Relaxed surfaces of CuMn4Al4Ge (P4/m)

Miller indices refer to the conventional cell with roughly a = 6.2 Å, c = 3.6 Å. A slab's termination, or an adsorbate's site, needn't be the most stable one. Unless it was free, the lattice is the bulk crystal's, which may come from another functional.

A (211) slab (40 Al, 10 Cu, 10 Ge and 40 Mn atoms), relaxed in r2SCAN:
100
Lattice="9.4597 0 0 4.0429 13.2241 0 0 0 23.0799" pbc="T T F"
Al 0.963 1.175 7.042
Ge 6.081 2.489 6.991
Al 1.727 3.798 7.026
Al 2.526 6.376 7.035
Al 7.714 7.787 7.042
Ge 3.372 9.101 6.991
Al 8.478 10.41 7.026
Al 9.277 12.988 7.035
Mn 7.838 0.512 7.084
Al 6.898 5.151 7.127
Mn 5.129 7.124 7.084
Al 4.19 11.763 7.127
Mn 3.533 1.795 7.156
Mn 8.607 3.148 7.184
Mn 4.298 4.452 7.165
Cu 9.444 5.782 7.204
Mn 10.285 8.407 7.156
Mn 5.898 9.76 7.184
Mn 11.049 11.064 7.165
Cu 6.735 12.394 7.204
Al 3.709 0.313 9.313
Mn 6.253 0.957 9.333
Al 9.62 4.314 9.336
Al 5.299 5.601 9.343
Al 10.46 6.925 9.313
Mn 3.544 7.569 9.333
Al 6.911 10.926 9.336
Al 12.051 12.213 9.343
Ge 8.815 1.64 9.351
Mn 1.909 2.33 9.372
Al 4.489 2.953 9.352
Mn 7.015 3.629 9.373
Cu 2.713 4.939 9.35
Mn 7.88 6.307 9.369
Ge 6.106 8.253 9.351
Mn 8.661 8.942 9.372
Al 11.24 9.565 9.352
Mn 4.307 10.241 9.373
Cu 9.464 11.551 9.35
Mn 5.172 12.919 9.369
Mn 8.942 0.142 11.54
Ge 2.041 0.822 11.54
Mn 4.6 1.502 11.54
Al 2.846 3.495 11.545
Cu 5.417 4.128 11.54
Al 7.988 4.761 11.535
Mn 10.564 5.465 11.527
Al 3.672 6.12 11.524
Mn 6.234 6.754 11.54
Ge 8.793 7.434 11.54
Mn 11.351 8.114 11.54
Al 9.597 10.107 11.545
Cu 12.168 10.74 11.54
Al 5.28 11.373 11.535
Mn 7.855 12.077 11.527
Al 10.423 12.732 11.524
Al 7.162 2.136 11.556
Mn 9.73 2.791 11.553
Al 4.453 8.748 11.556
Mn 7.021 9.403 11.553
Ge 4.728 0.003 13.729
Mn 7.289 0.687 13.747
Mn 2.954 1.949 13.711
Al 5.535 2.655 13.737
Cu 8.121 3.317 13.73
Al 1.214 3.942 13.744
Mn 3.819 4.627 13.707
Al 6.345 5.303 13.728
Mn 8.924 5.926 13.708
Ge 11.479 6.616 13.729
Mn 4.581 7.299 13.747
Mn 9.705 8.561 13.711
Al 12.286 9.267 13.737
Cu 5.413 9.929 13.73
Al 7.965 10.554 13.744
Mn 10.57 11.239 13.707
Al 13.096 11.915 13.728
Mn 6.216 12.538 13.708
Al 9.834 1.331 13.767
Al 7.125 7.943 13.767
Cu 1.39 2.474 15.876
Mn 6.536 3.804 15.915
Mn 2.227 5.108 15.896
Mn 7.301 6.461 15.924
Cu 8.141 9.086 15.876
Mn 3.828 10.416 15.915
Mn 8.978 11.72 15.896
Mn 4.592 13.073 15.924
Al 3.119 0.469 16.038
Mn 5.704 1.132 15.996
Al 8.308 1.88 16.045
Al 3.936 3.105 15.953
Al 9.871 7.081 16.038
Mn 2.996 7.744 15.996
Al 5.6 8.492 16.045
Al 10.687 9.717 15.953
Al 9.107 4.458 16.053
Ge 4.753 5.767 16.089
Al 6.398 11.07 16.053
Ge 11.504 12.379 16.089

A (130) slab (48 Al, 12 Cu, 12 Ge and 48 Mn atoms), relaxed in r2SCAN:
120
Lattice="7.1584 0 0 0 19.5562 0 0 0 24.1306" pbc="T T F"
Mn 0 11.681 6.979
Mn 3.579 11.681 6.979
Mn 0 15.669 7.027
Mn 3.579 15.669 7.027
Al 1.79 1.958 7.104
Al 5.369 1.958 7.104
Mn 0 3.962 7.119
Mn 3.579 3.962 7.119
Al 1.79 9.667 7.074
Al 5.369 9.667 7.074
Al 1.79 13.665 7.06
Al 5.369 13.665 7.06
Ge 1.79 17.576 7.116
Ge 5.369 17.576 7.116
Mn 0 19.476 7.126
Mn 3.579 19.476 7.126
Al 1.79 5.946 7.155
Al 5.369 5.946 7.155
Cu 0 7.815 7.379
Cu 3.579 7.815 7.379
Cu 0 1.959 9.134
Cu 3.579 1.959 9.134
Al 1.79 3.92 9.059
Al 5.369 3.92 9.059
Mn 0 9.814 9.122
Mn 3.579 9.814 9.122
Ge 1.79 11.701 9.101
Ge 5.369 11.701 9.101
Mn 0 13.627 9.097
Mn 3.579 13.627 9.097
Al 1.79 15.607 9.06
Al 5.369 15.607 9.06
Mn 0 17.562 9.122
Mn 3.579 17.562 9.122
Al 1.79 19.551 9.09
Al 5.369 19.551 9.09
Mn 0 5.905 9.191
Mn 3.579 5.905 9.191
Al 1.79 7.863 9.184
Al 5.369 7.863 9.184
Cu 0 15.611 11.024
Cu 3.579 15.611 11.024
Al 1.79 17.583 11.025
Al 5.369 17.583 11.025
Mn 0 0.028 11.06
Mn 3.579 0.028 11.06
Al 1.79 1.99 11.054
Al 5.369 1.99 11.054
Mn 0 3.925 11.067
Mn 3.579 3.925 11.067
Ge 1.79 5.868 11.125
Ge 5.369 5.868 11.125
Al 1.79 9.767 11.135
Al 5.369 9.767 11.135
Mn 0 11.697 11.112
Mn 3.579 11.697 11.112
Al 1.79 13.667 11.082
Al 5.369 13.667 11.082
Mn 0 7.832 11.173
Mn 3.579 7.832 11.173
Ge 1.79 -0.001 13.005
Ge 5.369 -0.001 13.005
Al 1.79 11.756 13.049
Al 5.369 11.756 13.049
Mn 0 13.726 13.018
Mn 3.579 13.726 13.018
Al 1.79 15.656 12.995
Al 5.369 15.656 12.995
Mn 0 17.591 12.957
Mn 3.579 17.591 12.957
Mn 0 1.941 13.064
Mn 3.579 1.941 13.064
Al 1.79 3.877 13.076
Al 5.369 3.877 13.076
Mn 0 5.839 13.071
Mn 3.579 5.839 13.071
Al 1.79 7.84 13.106
Al 5.369 7.84 13.106
Cu 0 9.812 13.107
Cu 3.579 9.812 13.107
Al 1.79 17.56 14.947
Al 5.369 17.56 14.947
Mn 0 19.518 14.94
Mn 3.579 19.518 14.94
Cu 0 3.908 14.996
Cu 3.579 3.908 14.996
Al 1.79 5.872 15.04
Al 5.369 5.872 15.04
Mn 0 7.861 15.009
Mn 3.579 7.861 15.009
Mn 0 11.796 15.034
Mn 3.579 11.796 15.034
Ge 1.79 13.722 15.029
Ge 5.369 13.722 15.029
Mn 0 15.609 15.009
Mn 3.579 15.609 15.009
Al 1.79 1.947 15.072
Al 5.369 1.947 15.072
Al 1.79 9.816 15.071
Al 5.369 9.816 15.071
Cu 0 17.608 16.752
Cu 3.579 17.608 16.752
Mn 0 1.905 17.011
Mn 3.579 1.905 17.011
Al 1.79 3.908 17.027
Al 5.369 3.908 17.027
Mn 0 5.947 17.004
Mn 3.579 5.947 17.004
Ge 1.79 7.847 17.014
Ge 5.369 7.847 17.014
Al 1.79 19.477 16.976
Al 5.369 19.477 16.976
Mn 0 9.754 17.104
Mn 3.579 9.754 17.104
Al 1.79 11.758 17.07
Al 5.369 11.758 17.07
Al 1.79 15.756 17.057
Al 5.369 15.756 17.057
Mn 0 13.742 17.151
Mn 3.579 13.742 17.151

A (120) slab (32 Al, 8 Cu, 8 Ge and 32 Mn atoms), relaxed in r2SCAN:
80
Lattice="7.1584 0 0 0 13.8283 0 0 0 25.3426" pbc="T T F"
Al 1.718 11.823 7.418
Al 5.441 11.823 7.418
Cu 3.579 13.581 7.427
Mn 3.579 9.942 7.642
Mn 0 9.909 7.664
Al 1.801 7.978 7.914
Al 5.357 7.978 7.914
Mn 0 6.004 8.242
Mn 3.579 6.009 8.247
Ge 1.805 4.179 8.51
Ge 5.353 4.179 8.51
Mn 3.579 2.228 8.63
Mn 0 2.36 8.668
Al 1.712 0.323 8.952
Al 5.447 0.323 8.952
Mn 3.579 12.145 9.398
Mn 0 12.178 9.38
Al 1.79 10.171 9.587
Al 5.368 10.171 9.587
Cu 0 8.271 9.94
Cu 3.579 8.265 9.95
Al 1.795 6.356 10.203
Al 5.364 6.356 10.203
Mn 0 4.417 10.52
Mn 3.579 4.401 10.497
Al 1.806 2.493 10.69
Al 5.352 2.493 10.69
Mn 0 0.6 10.976
Mn 3.579 0.572 10.999
Ge 1.783 12.458 11.266
Ge 5.375 12.458 11.266
Mn 0 10.499 11.547
Mn 3.579 10.493 11.556
Al 1.79 8.584 11.833
Al 5.368 8.584 11.833
Mn 0 6.655 12.164
Mn 3.579 6.654 12.174
Al 1.797 4.684 12.406
Al 5.361 4.684 12.406
Cu 0 2.764 12.666
Cu 3.579 2.767 12.677
Al 1.782 0.847 12.937
Al 5.376 0.847 12.937
Mn 0 12.706 13.169
Mn 3.579 12.704 13.179
Al 1.789 10.775 13.51
Al 5.369 10.775 13.51
Mn 0 8.867 13.787
Mn 3.579 8.861 13.796
Ge 1.796 6.902 14.076
Ge 5.362 6.902 14.076
Mn 0 4.959 14.343
Mn 3.579 4.932 14.366
Al 1.773 3.038 14.653
Al 5.386 3.038 14.653
Mn 0 1.131 14.845
Mn 3.579 1.115 14.822
Al 1.785 13.004 15.139
Al 5.374 13.004 15.139
Cu 0 11.095 15.392
Cu 3.579 11.089 15.403
Al 1.789 9.188 15.755
Al 5.369 9.188 15.755
Mn 0 7.215 15.944
Mn 3.579 7.182 15.962
Al 1.867 5.208 16.391
Al 5.291 5.208 16.391
Mn 3.579 3.171 16.675
Mn 0 3.304 16.712
Ge 1.774 1.352 16.832
Ge 5.385 1.352 16.832
Mn 0 13.351 17.096
Mn 3.579 13.356 17.1
Al 1.778 11.381 17.429
Al 5.381 11.381 17.429
Mn 0 9.418 17.701
Mn 3.579 9.451 17.679
Cu 0 5.779 17.915
Al 1.862 7.537 17.925
Al 5.297 7.537 17.925

A (111) slab (32 Al, 8 Cu, 8 Ge and 32 Mn atoms), relaxed in r2SCAN:
80
Lattice="8.7458 0 0 0 11.3018 0 0 0 25.3588" pbc="T T F"
Cu 8.677 2.521 7.461
Al 0.849 4.848 7.517
Al 5.2 10.54 7.587
Mn 6.188 1.688 7.68
Mn 1.796 7.33 7.684
Al 7 4.257 7.904
Al 2.629 9.877 7.938
Mn 3.491 1.013 8.201
Mn 7.889 6.673 8.24
Ge 4.356 3.497 8.423
Ge 8.74 9.155 8.425
Mn 0.804 0.326 8.744
Mn 5.187 5.967 8.725
Al 1.77 2.813 9.045
Al 6.107 8.448 9.01
Mn 2.646 5.262 9.406
Mn 7.009 10.869 9.387
Al 3.5 7.816 9.588
Al 7.832 2.131 9.698
Cu 8.74 4.569 9.97
Cu 4.364 10.234 10.003
Al 5.255 1.404 10.192
Al 0.893 7.065 10.212
Mn 6.115 3.922 10.483
Mn 1.762 9.579 10.47
Al 2.629 0.746 10.706
Al 7.015 6.395 10.712
Mn 3.524 3.19 11.008
Mn 7.896 8.836 10.993
Ge 0.003 0.027 11.304
Ge 4.373 5.683 11.298
Mn 5.227 8.177 11.549
Mn 0.856 2.521 11.572
Al 1.73 4.982 11.868
Al 6.111 10.635 11.876
Mn 2.63 7.449 12.136
Mn 6.992 1.803 12.172
Al 7.857 4.33 12.392
Al 3.478 9.987 12.416
Cu 4.371 1.145 12.662
Cu 0.002 6.806 12.697
Al 0.895 9.266 12.944
Al 5.261 3.62 12.967
Mn 1.743 0.502 13.223
Mn 6.127 6.148 13.187
Al 2.643 2.969 13.492
Al 7.008 8.618 13.484
Mn 3.517 5.429 13.788
Mn 7.892 11.076 13.811
Ge 0 2.268 14.061
Ge 4.369 7.924 14.056
Mn 0.849 4.76 14.352
Mn 5.222 10.417 14.366
Al 6.104 1.555 14.648
Al 1.744 7.205 14.653
Mn 7.003 4.029 14.877
Mn 2.611 9.674 14.889
Al 3.48 0.886 15.147
Al 7.864 6.547 15.168
Cu 4.379 3.382 15.39
Cu 0.009 9.019 15.357
Al 5.286 5.82 15.662
Al 0.873 0.135 15.772
Mn 1.727 2.689 15.954
Mn 6.11 8.384 15.972
Al 2.603 5.138 16.314
Al 7.012 10.805 16.349
Mn 7.932 1.984 16.634
Mn 3.569 7.625 16.615
Ge 0.017 4.454 16.937
Ge 4.379 10.098 16.935
Mn 5.23 1.278 17.119
Mn 0.882 6.939 17.158
Al 1.745 9.376 17.422
Al 6.119 3.694 17.455
Mn 2.577 0.621 17.676
Mn 6.931 6.264 17.68
Al 3.524 3.103 17.843
Al 7.919 8.713 17.773
Cu 4.441 5.43 17.899
